Relaxed structures from a DFT study of these cases:
- Al on In's site with added H near the interface of amorphous Al2O3 on amorphous In3GaZn2O8
- Al on In's site near the interface of amorphous Al2O3 on amorphous In3GaZn2O8

They can include metastable forms and reference structures, such as a clean host or a free molecule. Learned potentials proposed many of the starting structures, and made any amorphous part.

A periodic cell (Al53Ga10HIn29O158Zn20, net moment 1 μB), relaxed in r2SCAN:
271
Lattice="11 0 0 0 11 0 0 0 26.1985" pbc="T T T"
O 7.543 9.481 0.236
O 0.335 10.07 0.196
In 8.244 3.526 0.396
In 2.558 3.768 0.639
O 5.554 7.165 0.62
Zn 6.943 0.244 0.821
Zn 3.587 0.361 0.765
O 9.213 5.198 1.012
Ga 5.735 5.276 1.052
In 3.475 7.469 1.1
In 9.397 9.116 1.081
O 5.97 3.195 1.153
O 1.318 7.735 1.151
O 3.856 5.233 1.418
In 0.087 6.03 1.41
Zn 0.056 2.438 1.617
O 9.187 2.257 1.716
O 3.268 9.695 1.731
O 3.288 2.055 1.904
Zn 1.332 9.722 1.954
O 1.032 4.007 2.263
O 5.859 0.127 2.438
O 9.437 7.504 2.412
O 0.862 0.81 2.568
O 8.85 10.539 2.57
Zn 8.449 5.744 2.722
In 5.326 2.136 2.809
O 6.514 5.64 2.772
O 3.946 7.288 3.161
Zn 4.141 5.216 3.425
Ga 10.32 0.121 3.513
Ga 2.343 1.56 3.468
Zn 8.878 2.752 3.539
O 0.568 6.529 3.613
O 0.229 9.457 3.621
In 4.297 9.492 3.557
O 7.161 2.002 3.947
O 9.436 4.532 4.031
Ga 10.191 7.748 4.121
O 4.707 3.547 4.224
O 6.152 8.959 4.245
In 7.274 10.729 4.161
O 3.595 0.428 4.272
In 0.645 4.462 4.326
Zn 2.314 7.147 4.276
O 10.029 1.521 4.627
In 6.412 6.915 4.594
O 2.654 5.317 4.826
O 1.774 2.602 4.88
O 8.54 7.152 5.026
O 2.946 8.756 5.194
Zn 1.171 9.512 5.354
In 6.34 2.922 5.642
O 8.847 10.194 5.595
O 6.845 5.029 5.734
O 10.856 8.113 5.9
O 6.388 0.559 6.02
Zn 4.34 0.556 6.053
In 8.959 5.038 6.078
In 3.162 3.904 6.173
O 0.106 4.858 6.337
O 5.143 6.949 6.285
In 9.124 1.074 6.505
Zn 1.194 1.591 6.499
O 4.551 2.424 6.657
O 8.143 3.004 6.819
O 1.242 10.666 6.845
In 8.886 8.447 6.855
Zn 0.401 6.592 7.085
In 3.857 8.293 7.093
Zn 5.841 5.515 7.367
O 10.643 1.912 7.537
O 4.327 10.349 7.624
O 2.128 2.868 7.719
O 9.357 6.47 7.678
O 1.782 7.792 7.889
O 7.148 8.821 7.972
In 6.444 10.838 8.037
O 4.161 4.761 8.153
Ga 0.899 9.491 8.189
O 8.357 0.623 8.477
In 3.999 2.615 8.729
O 10.154 9.167 8.777
In 7.777 2.837 8.922
O 5.937 1.744 9.013
In 0.363 3.075 9.026
O 6.805 4.921 9.023
O 4.338 8.045 9.191
Zn 8.649 5.658 9.277
O 9.486 3.938 9.764
In 6.505 8.137 9.815
O 1.78 9.743 9.809
In 3.909 10.165 9.805
Zn 2.316 7.619 9.866
O 3.231 1.15 10.031
In 4.796 5.303 10.122
In 9.242 0.175 10.304
Ga 10.125 8.095 10.332
O 1.798 3.75 10.377
O 6.006 10.137 10.362
O 10.82 1.489 10.459
O 8.454 7.245 10.458
Zn 1.436 0.507 10.631
O 0.539 6.962 10.59
O 4.602 3.338 10.787
O 7.965 1.83 10.971
Zn 5.975 1.85 11.025
O 3.249 6.481 11.225
O 5.842 6.697 11.302
Ga 2.965 2.75 11.569
O 9.932 9.536 11.571
In 1.425 5.341 11.696
In 9.343 3.109 11.909
O 3.604 9.229 11.867
Zn 7.754 6.426 12.18
Al 4.447 7.579 12.218
O 2.099 1.27 12.335
Zn 5.511 10.29 12.45
O 5.256 1.137 12.653
O 10.801 4.407 12.652
O 7.887 4.566 12.651
O 2.773 4.114 12.832
O 5.791 8.513 12.991
O 10.031 1.509 13.305
Ga 9.927 8.904 13.332
O 8.55 7.663 13.484
In 2.385 9.386 13.52
Ga 0.841 1.377 13.631
H 2.942 6.533 13.781
O 3.509 7.318 13.811
O 0.616 8.151 13.756
O 5.521 3.644 14.2
Al 7.245 4.113 14.221
Ga 5.915 1.744 14.254
Al 0.107 4.222 14.369
Zn 3.709 4.176 14.437
O 7.672 2.388 14.479
O 1.266 10.82 14.516
In 7.045 8.642 14.606
O 1.265 5.487 14.735
O 6.46 10.67 14.691
O 0.988 2.773 14.793
O 9.447 9.925 14.821
In 9.146 1.092 15.224
Al 0.717 7.09 15.19
O 9.613 4.405 15.31
O 7.23 5.543 15.365
O 3.123 9.332 15.526
O 3.985 5.779 15.859
O 10.107 7.234 15.907
O 5.604 7.653 15.94
O 5.254 1.534 16.032
Al 8.906 5.893 15.995
Al 3.689 7.648 15.966
Al 1.866 10.442 16.211
O 3.003 3.505 16.275
Al 9.708 8.981 16.338
Al 6.208 0.077 16.392
Al 5.705 5.819 16.397
O 1.958 7.116 16.405
Al 2.26 5.231 16.543
Al 1.242 2.576 16.593
O 8.01 8.515 16.607
O 10.402 2.004 16.736
O 2.102 1.062 16.822
O 7.906 0.36 16.851
O 0.307 9.66 16.891
Al 4.515 2.852 16.986
O 0.631 4.282 17.069
O 5.683 4.178 17.246
Al 9.779 3.615 17.274
O 5.489 9.822 17.385
Al 6.502 8.242 17.505
O 8.853 5.187 17.619
O 8.019 2.886 17.78
O 3.932 7.753 17.895
O 6.589 6.404 17.954
Al 7.232 4.437 18.12
O 2.608 10.187 18.143
O 2.525 5.306 18.341
Al 7.932 1.252 18.369
Al 4.118 9.401 18.399
O 4.172 2.02 18.478
Al 0.831 9.597 18.633
Al 2.532 1.076 18.69
O 1.432 2.543 18.698
Al 2.689 6.946 18.886
Al 1.096 4.375 19.003
O 10.194 3.491 19.128
O 6.458 0.615 19.151
O 1.325 8.004 19.172
O 10.131 9.1 19.227
O 6.799 8.545 19.254
O 9.327 0.889 19.389
O 0.039 5.764 19.423
O 0.816 0.201 19.489
Al 10.878 1.856 19.468
Al 7.192 6.806 19.692
O 7.455 4.744 19.87
Al 9.422 5.037 19.884
Al 10.646 7.441 19.891
Al 5.052 1.552 19.976
O 8.906 6.815 20.007
O 4.52 9.374 20.16
Al 6.367 10.001 20.307
Al 9.457 10.344 20.252
O 3.321 0.856 20.395
O 3.415 6.782 20.5
O 1.838 4.292 20.832
O 5.912 6.408 20.875
O 5.885 2.844 20.968
O 7.958 10.22 21.077
O 0.452 1.903 21.206
Al 6.109 4.649 21.314
Al 4.8 7.768 21.293
Al 0.957 0.194 21.415
O 5.548 0.38 21.383
O 2.06 9.816 21.533
Al 3.774 10.48 21.499
O 9.801 4.651 21.59
Al 2.914 5.496 21.585
O 0.102 7.454 21.611
O 10.417 10.403 21.703
Al 1.354 3.103 22.044
O 6.143 8.802 21.971
O 4.333 4.592 22.188
Al 6.481 1.693 22.308
Al 1.666 8.153 22.37
Al 0.065 5.766 22.485
O 3.596 8.262 22.574
O 8.145 2.292 22.677
O 1.848 6.294 22.746
Al 7.529 9.584 22.669
O 7.154 4.857 22.823
Al 8.793 4.097 22.944
O 2.74 2.424 22.983
O 0.601 4.041 23.291
O 3.953 10.916 23.298
O 0.992 0.424 23.405
Al 10.441 10.016 23.409
Al 4.112 3.42 23.504
O 8.962 8.915 23.468
O 6.993 0.091 23.567
O 5.557 2.402 23.684
O 9.79 5.893 23.748
O 0.72 8.806 23.849
Al 2.619 0.874 23.865
O 4.968 6.425 24.084
Al 6.521 5.76 24.232
Al 4.107 7.895 24.207
Al 8.525 1.521 24.258
Al 9.219 7.386 24.41
Al 5.382 10.799 24.359
O 9.812 0.332 24.55
O 9.313 3.365 24.581
O 7.519 7.121 24.829
O 5.347 9.091 24.815
Al 0.048 3.85 24.936
O 3.977 3.399 25.289
O 2.781 8.037 25.34
Al 0.502 0.611 25.356
O 2.32 0.63 25.543
Al 5.658 2.593 25.591
O 6.565 4.605 25.574
Al 0.986 8.407 25.617
O 7.439 1.79 25.652
O 5.162 0.769 25.831
O 0.421 2.335 25.848
O 10.231 7.767 25.798
Al 6.519 8.214 25.825
O 0.99 4.956 25.944

A periodic cell (Al53Ga10HIn29O158Zn20, net moment 1 μB), relaxed in r2SCAN:
271
Lattice="11 0 0 0 11 0 0 0 26.1985" pbc="T T T"
O 7.54 9.474 0.249
O 0.339 10.074 0.211
In 8.253 3.517 0.383
In 2.554 3.756 0.645
O 5.553 7.158 0.631
Zn 6.932 0.232 0.831
Zn 3.586 0.351 0.776
O 9.218 5.187 1.022
Ga 5.733 5.266 1.058
In 3.477 7.463 1.112
In 9.396 9.12 1.091
O 5.965 3.19 1.155
O 1.323 7.736 1.166
O 3.853 5.225 1.425
In 0.084 6.036 1.416
Zn 0.049 2.43 1.624
O 9.18 2.251 1.716
O 3.268 9.688 1.747
O 3.282 2.046 1.917
Zn 1.332 9.726 1.967
O 1.034 3.99 2.277
O 5.845 0.117 2.447
O 9.435 7.501 2.415
O 0.858 0.805 2.579
O 8.841 10.537 2.577
Zn 8.448 5.739 2.724
In 5.323 2.129 2.804
O 6.515 5.637 2.775
O 3.94 7.278 3.176
Zn 4.124 5.201 3.431
Ga 10.312 0.114 3.518
Ga 2.332 1.565 3.485
Zn 8.862 2.752 3.535
O 0.562 6.523 3.617
O 0.226 9.454 3.633
In 4.281 9.484 3.579
O 7.155 1.991 3.947
O 9.43 4.525 4.034
Ga 10.185 7.744 4.124
O 4.705 3.536 4.21
O 6.141 8.948 4.249
In 7.258 10.725 4.17
O 3.558 0.408 4.285
In 0.638 4.451 4.327
Zn 2.304 7.138 4.284
O 10.034 1.529 4.614
In 6.4 6.903 4.592
O 2.648 5.306 4.831
O 1.766 2.598 4.905
O 8.53 7.15 5.02
O 2.917 8.746 5.208
Zn 1.153 9.518 5.382
In 6.31 2.914 5.634
O 8.844 10.201 5.583
O 6.841 5.027 5.723
O 10.838 8.113 5.904
O 6.338 0.54 5.999
Zn 4.304 0.553 6.064
In 8.953 5.021 6.081
In 3.126 3.927 6.221
O 0.108 4.874 6.323
O 5.101 6.917 6.258
In 9.16 1.083 6.492
Zn 1.174 1.614 6.545
O 4.516 2.431 6.645
O 8.121 2.986 6.774
In 8.874 8.438 6.842
O 1.158 10.68 6.873
Zn 0.384 6.595 7.094
In 3.85 8.276 7.099
Zn 5.833 5.511 7.359
O 10.613 2.031 7.533
O 4.294 10.32 7.601
O 9.354 6.46 7.674
O 2.118 2.866 7.76
O 1.763 7.787 7.903
O 7.132 8.763 7.935
In 6.423 10.794 8.007
O 4.136 4.767 8.133
Ga 0.909 9.49 8.228
O 8.349 0.579 8.395
In 3.997 2.602 8.736
O 10.148 9.183 8.796
O 5.939 1.744 8.948
In 7.761 2.816 8.875
O 6.791 4.889 8.973
In 0.379 3.095 9.107
O 4.34 8.018 9.175
Zn 8.619 5.628 9.266
O 9.434 3.89 9.712
In 6.503 8.152 9.828
O 1.793 9.7 9.846
In 3.943 10.109 9.847
Zn 2.284 7.591 9.895
O 3.283 1.083 9.98
In 4.713 5.307 10.115
In 9.28 0.111 10.177
O 6.06 10.187 10.203
Ga 10.109 8.072 10.341
O 10.855 1.404 10.379
O 1.851 3.866 10.386
O 8.439 7.234 10.414
Zn 1.51 0.514 10.631
O 0.504 6.945 10.618
O 4.608 3.318 10.764
Zn 5.936 1.658 10.938
O 7.948 1.697 10.884
O 5.842 6.665 11.212
O 3.239 6.526 11.252
O 9.849 9.543 11.518
Ga 2.966 2.857 11.595
In 9.243 2.968 11.856
In 1.411 5.411 11.883
O 3.729 9.304 11.917
Zn 7.755 6.428 12.143
O 2.111 1.368 12.293
Al 4.474 7.567 12.313
O 10.876 3.985 12.419
O 7.943 4.567 12.579
O 5.303 1.176 12.677
O 5.987 8.462 12.831
Zn 5.517 10.298 12.779
O 2.863 4.16 12.894
H 5.252 5.802 13.144
O 10.03 1.385 13.288
Ga 9.909 8.984 13.296
O 8.64 7.627 13.449
Ga 0.853 1.425 13.597
In 2.463 9.367 13.564
O 0.611 8.341 13.712
O 3.578 7.446 13.881
Zn 4.094 4.905 14.043
O 0.852 5.669 14.013
Ga 5.892 2.006 14.19
Al 10.967 4.188 14.153
O 5.713 3.861 14.251
Al 7.556 4.202 14.267
O 7.708 2.392 14.421
O 1.373 10.901 14.493
In 7.082 8.476 14.594
O 6.395 10.468 14.654
O 0.926 2.849 14.754
O 9.44 9.928 14.828
O 9.432 4.467 15.008
Al 0.708 7.077 14.961
In 9.151 1.07 15.206
O 7.281 5.684 15.356
O 3.068 9.315 15.625
Al 3.674 7.592 15.787
O 5.251 1.556 15.913
O 4.069 5.729 15.872
O 10.175 7.237 15.861
Al 8.966 5.929 15.961
O 5.616 7.654 15.962
O 1.953 6.859 16.149
Al 1.838 10.477 16.204
Al 6.159 0.052 16.281
Al 9.749 8.954 16.31
O 2.963 3.481 16.373
Al 5.776 5.827 16.409
Al 1.249 2.627 16.524
O 8.062 8.474 16.622
O 10.384 2.032 16.705
Al 2.401 5.16 16.651
O 7.836 0.385 16.79
O 2.04 1.085 16.845
Al 4.521 2.856 16.932
O 0.305 9.68 16.9
O 0.606 4.31 17.032
O 5.731 4.161 17.232
Al 9.786 3.56 17.398
O 5.494 9.837 17.38
O 8.882 5.137 17.538
Al 6.531 8.264 17.495
O 8.038 2.866 17.837
O 3.858 7.735 17.851
O 6.621 6.397 17.973
Al 7.259 4.43 18.126
O 2.602 10.223 18.18
Al 7.918 1.21 18.346
Al 4.097 9.383 18.345
O 4.212 1.989 18.427
O 2.53 5.309 18.416
Al 0.839 9.609 18.64
Al 2.542 1.104 18.676
O 1.426 2.56 18.76
Al 2.706 6.957 18.933
Al 1.096 4.372 19.047
O 1.32 7.993 19.148
O 6.472 0.596 19.175
O 10.197 3.485 19.193
O 6.812 8.549 19.25
O 10.144 9.092 19.249
O 9.329 0.871 19.365
O 0.028 5.752 19.449
O 0.8 0.196 19.532
Al 10.889 1.84 19.513
Al 7.202 6.815 19.694
O 7.488 4.743 19.879
Al 10.656 7.44 19.9
Al 5.062 1.548 19.951
Al 9.425 5.039 19.958
O 8.913 6.815 20.034
O 4.521 9.369 20.141
Al 6.369 10.004 20.294
Al 9.465 10.34 20.258
O 3.336 0.883 20.387
O 3.416 6.788 20.539
O 1.831 4.306 20.877
O 5.917 6.408 20.874
O 5.885 2.85 20.956
O 7.961 10.214 21.079
O 0.439 1.897 21.254
Al 6.112 4.653 21.317
Al 4.806 7.779 21.298
Al 0.949 0.185 21.437
O 5.55 0.381 21.39
O 2.071 9.824 21.548
Al 3.781 10.497 21.48
O 9.808 4.644 21.645
Al 2.921 5.5 21.626
O 0.135 7.439 21.618
O 10.409 10.396 21.725
O 6.146 8.801 21.978
Al 1.358 3.097 22.072
O 4.341 4.586 22.206
Al 6.468 1.701 22.291
Al 1.683 8.153 22.391
Al 0.089 5.763 22.529
O 3.604 8.261 22.59
O 8.137 2.271 22.684
Al 7.538 9.574 22.666
O 7.158 4.847 22.83
O 1.868 6.299 22.795
O 2.746 2.408 22.995
Al 8.779 4.051 22.96
O 0.626 4.041 23.324
O 3.96 10.91 23.299
O 0.988 0.411 23.433
Al 10.442 10.004 23.427
Al 4.114 3.408 23.514
O 8.964 8.903 23.479
O 7.015 0.08 23.588
O 5.56 2.391 23.688
O 9.835 5.904 23.799
Al 2.624 0.856 23.876
O 0.724 8.799 23.866
O 4.976 6.421 24.1
Al 6.528 5.754 24.24
Al 4.111 7.89 24.219
Al 8.476 1.448 24.254
Al 9.227 7.386 24.433
Al 5.385 10.79 24.36
O 9.804 0.315 24.568
O 9.309 3.362 24.591
O 7.527 7.111 24.845
O 5.353 9.085 24.823
Al 0.038 3.861 24.953
O 3.98 3.391 25.298
Al 0.501 0.614 25.363
O 2.788 8.04 25.356
O 2.322 0.63 25.556
Al 5.656 2.582 25.599
O 6.57 4.599 25.582
Al 0.992 8.41 25.633
O 7.43 1.777 25.663
O 5.159 0.758 25.837
O 10.233 7.777 25.823
Al 6.52 8.204 25.833
O 0.422 2.339 25.859
O 0.991 4.956 25.967

A periodic cell (Al53Ga10HIn29O158Zn20, charge +1), relaxed in r2SCAN:
271
Lattice="11 0 0 0 11 0 0 0 26.1985" pbc="T T T"
O 0.333 10.076 0.217
O 7.527 9.479 0.27
In 8.251 3.528 0.383
O 5.545 7.167 0.632
In 2.555 3.755 0.651
Zn 6.896 0.235 0.821
Zn 3.585 0.351 0.784
O 9.231 5.199 1.007
Ga 5.735 5.28 1.046
In 3.47 7.476 1.108
In 9.386 9.115 1.101
O 5.973 3.207 1.157
O 1.316 7.741 1.17
O 3.858 5.225 1.429
In 0.099 6.035 1.424
Zn 0.036 2.445 1.633
O 9.165 2.273 1.737
O 3.271 9.691 1.765
O 3.3 2.04 1.953
Zn 1.331 9.727 1.966
O 1.027 4.011 2.281
O 5.836 0.155 2.466
O 9.454 7.511 2.451
O 0.849 0.809 2.568
O 8.862 10.527 2.604
Zn 8.472 5.744 2.706
In 5.351 2.166 2.814
O 6.535 5.635 2.766
O 3.924 7.283 3.175
Zn 4.125 5.213 3.418
Ga 10.329 0.118 3.533
Ga 2.328 1.528 3.492
Zn 8.858 2.764 3.556
In 4.281 9.45 3.605
O 0.574 6.542 3.662
O 0.267 9.467 3.681
O 7.164 1.981 4.008
O 9.442 4.54 4.04
O 6.186 8.92 4.139
O 4.714 3.554 4.246
Ga 10.222 7.775 4.161
In 7.259 10.715 4.163
In 0.644 4.46 4.339
Zn 2.317 7.142 4.321
O 3.427 0.295 4.363
O 10.057 1.545 4.62
In 6.457 6.906 4.563
O 2.658 5.306 4.819
O 1.771 2.597 4.892
O 8.577 7.181 5.074
O 3.003 8.666 5.327
Zn 1.27 9.524 5.383
O 8.837 10.223 5.603
In 6.299 2.896 5.676
O 6.864 5.016 5.706
O 6.244 0.429 5.995
O 10.895 8.161 5.978
Zn 4.242 0.439 6.122
In 3.18 3.889 6.147
In 8.965 5.065 6.078
O 5.306 7.031 6.316
O 0.1 4.884 6.353
In 9.178 1.111 6.485
Zn 1.216 1.614 6.541
O 4.492 2.333 6.632
O 8.13 2.998 6.788
In 8.891 8.482 6.878
O 1.317 10.681 6.89
Zn 0.401 6.612 7.116
In 3.924 8.152 7.243
Zn 5.92 5.546 7.363
O 10.668 1.911 7.589
O 2.117 2.928 7.726
O 9.373 6.506 7.714
O 4.298 10.185 7.776
O 4.175 4.79 8
O 1.849 7.782 8.022
In 6.422 10.834 8.026
O 7.303 8.911 8.156
Ga 0.961 9.507 8.22
O 8.338 0.649 8.383
In 4.001 2.691 8.704
O 10.205 9.219 8.833
O 5.924 1.79 8.923
In 7.763 2.844 8.887
O 6.778 4.931 9.035
In 0.389 3.153 9.051
Zn 8.611 5.646 9.261
O 4.797 7.573 9.319
O 9.453 3.92 9.678
O 1.811 9.744 9.881
In 3.903 10.261 9.936
O 3.201 1.217 9.979
In 4.704 5.461 10.006
Zn 2.09 7.678 10.038
In 9.294 0.139 10.125
In 6.615 8.348 10.06
O 5.976 10.349 10.278
O 10.811 1.487 10.423
O 1.833 3.918 10.361
Ga 10.032 8.091 10.357
O 8.367 7.199 10.497
Zn 1.449 0.582 10.657
O 4.606 3.427 10.686
O 0.386 6.941 10.691
O 7.95 1.715 10.868
Zn 5.944 1.769 10.922
O 3.17 6.637 11.233
Ga 2.978 2.875 11.523
O 9.756 9.561 11.516
In 9.326 2.918 11.816
In 1.415 5.401 11.903
O 3.728 9.355 11.936
O 5.624 6.001 11.984
Zn 7.854 6.314 12.219
O 2.122 1.394 12.299
Al 4.41 7.518 12.327
O 10.888 4.007 12.435
H 5.522 5.145 12.449
O 6.076 8.387 12.352
O 5.307 1.196 12.63
O 8.005 4.471 12.585
Zn 5.539 10.29 12.612
O 2.913 4.178 12.827
O 10.05 1.396 13.298
Ga 9.914 9.011 13.298
O 8.642 7.628 13.449
Ga 0.874 1.443 13.609
In 2.484 9.406 13.608
O 0.616 8.355 13.692
O 3.653 7.549 13.907
O 0.879 5.671 14.032
Ga 5.869 2.048 14.13
O 5.683 3.897 14.108
Al 10.964 4.202 14.167
Al 7.563 4.167 14.269
Zn 3.833 4.469 14.385
O 7.677 2.372 14.456
In 7.012 8.381 14.483
O 6.272 10.312 14.54
O 1.366 10.921 14.515
O 0.947 2.872 14.752
O 9.437 9.945 14.815
O 9.429 4.468 15.021
Al 0.704 7.097 14.955
In 9.159 1.077 15.199
O 7.269 5.684 15.305
O 3.057 9.337 15.663
O 5.224 1.522 15.836
O 10.17 7.244 15.843
Al 3.665 7.608 15.791
O 4.048 5.745 15.885
O 5.614 7.644 15.911
Al 8.947 5.947 15.954
O 1.943 6.885 16.149
Al 1.829 10.493 16.233
Al 6.12 10.993 16.168
O 3.014 3.512 16.268
Al 9.727 8.959 16.293
Al 5.765 5.818 16.376
Al 1.231 2.629 16.523
O 8.043 8.447 16.558
O 7.782 0.368 16.716
O 10.388 2.044 16.689
Al 2.364 5.186 16.673
O 2.062 1.114 16.84
Al 4.538 2.813 16.913
O 0.28 9.697 16.9
O 0.634 4.322 17.007
O 5.745 4.131 17.16
O 5.482 9.826 17.33
Al 9.765 3.561 17.387
O 8.863 5.135 17.518
Al 6.527 8.263 17.46
O 8.03 2.847 17.806
O 3.861 7.736 17.838
O 6.598 6.386 17.938
Al 7.247 4.413 18.105
O 2.589 10.232 18.174
Al 7.886 1.18 18.295
Al 4.092 9.391 18.323
O 4.208 1.994 18.415
O 2.53 5.308 18.424
Al 0.823 9.609 18.642
Al 2.531 1.108 18.684
O 1.417 2.571 18.74
Al 2.709 6.965 18.933
Al 1.095 4.375 19.072
O 1.314 7.991 19.134
O 6.454 0.584 19.153
O 10.185 3.486 19.173
O 6.802 8.547 19.215
O 10.136 9.092 19.248
O 9.313 0.857 19.314
O 0.016 5.75 19.436
O 0.792 0.207 19.521
Al 10.869 1.839 19.498
Al 7.185 6.811 19.668
Al 5.061 1.546 19.948
O 7.473 4.738 19.854
Al 10.645 7.439 19.893
Al 9.41 5.04 19.95
O 8.897 6.812 20.01
O 4.512 9.372 20.121
Al 9.452 10.346 20.247
Al 6.358 9.998 20.279
O 3.331 0.891 20.378
O 3.406 6.791 20.54
O 1.821 4.309 20.878
O 5.905 6.406 20.853
O 5.879 2.848 20.951
O 7.948 10.216 21.063
O 0.428 1.907 21.238
Al 6.101 4.652 21.312
Al 4.798 7.779 21.291
Al 0.936 0.195 21.436
O 5.542 0.38 21.379
O 2.058 9.832 21.537
Al 3.773 10.499 21.473
O 9.8 4.649 21.634
Al 2.912 5.505 21.632
O 0.123 7.443 21.609
O 10.393 10.412 21.718
O 6.139 8.8 21.958
Al 1.343 3.1 22.075
O 4.332 4.589 22.206
Al 6.466 1.698 22.293
Al 1.67 8.162 22.386
Al 0.075 5.771 22.526
O 3.595 8.273 22.582
O 8.132 2.285 22.685
Al 7.526 9.582 22.654
O 7.149 4.858 22.822
O 1.855 6.308 22.794
O 2.732 2.416 22.999
Al 8.775 4.072 22.962
O 0.61 4.048 23.323
O 3.95 10.919 23.293
O 0.98 0.421 23.428
Al 10.427 10.015 23.423
Al 4.105 3.411 23.515
O 8.95 8.913 23.474
O 7 0.089 23.573
O 5.551 2.393 23.686
O 9.809 5.908 23.787
Al 2.614 0.862 23.877
O 0.709 8.808 23.861
O 4.965 6.433 24.096
Al 6.518 5.765 24.232
Al 4.1 7.903 24.214
Al 8.485 1.476 24.256
Al 9.215 7.395 24.429
Al 5.376 10.801 24.354
O 9.799 0.324 24.57
O 9.306 3.366 24.593
O 7.515 7.122 24.845
O 5.345 9.096 24.82
Al 0.038 3.861 24.958
O 3.977 3.392 25.304
Al 0.494 0.617 25.37
O 2.777 8.052 25.355
O 2.318 0.636 25.56
Al 5.657 2.59 25.595
O 6.566 4.608 25.575
Al 0.979 8.417 25.63
O 7.426 1.788 25.662
O 5.156 0.762 25.84
O 10.221 7.783 25.822
Al 6.51 8.215 25.832
O 0.414 2.341 25.871
O 0.998 4.957 25.967
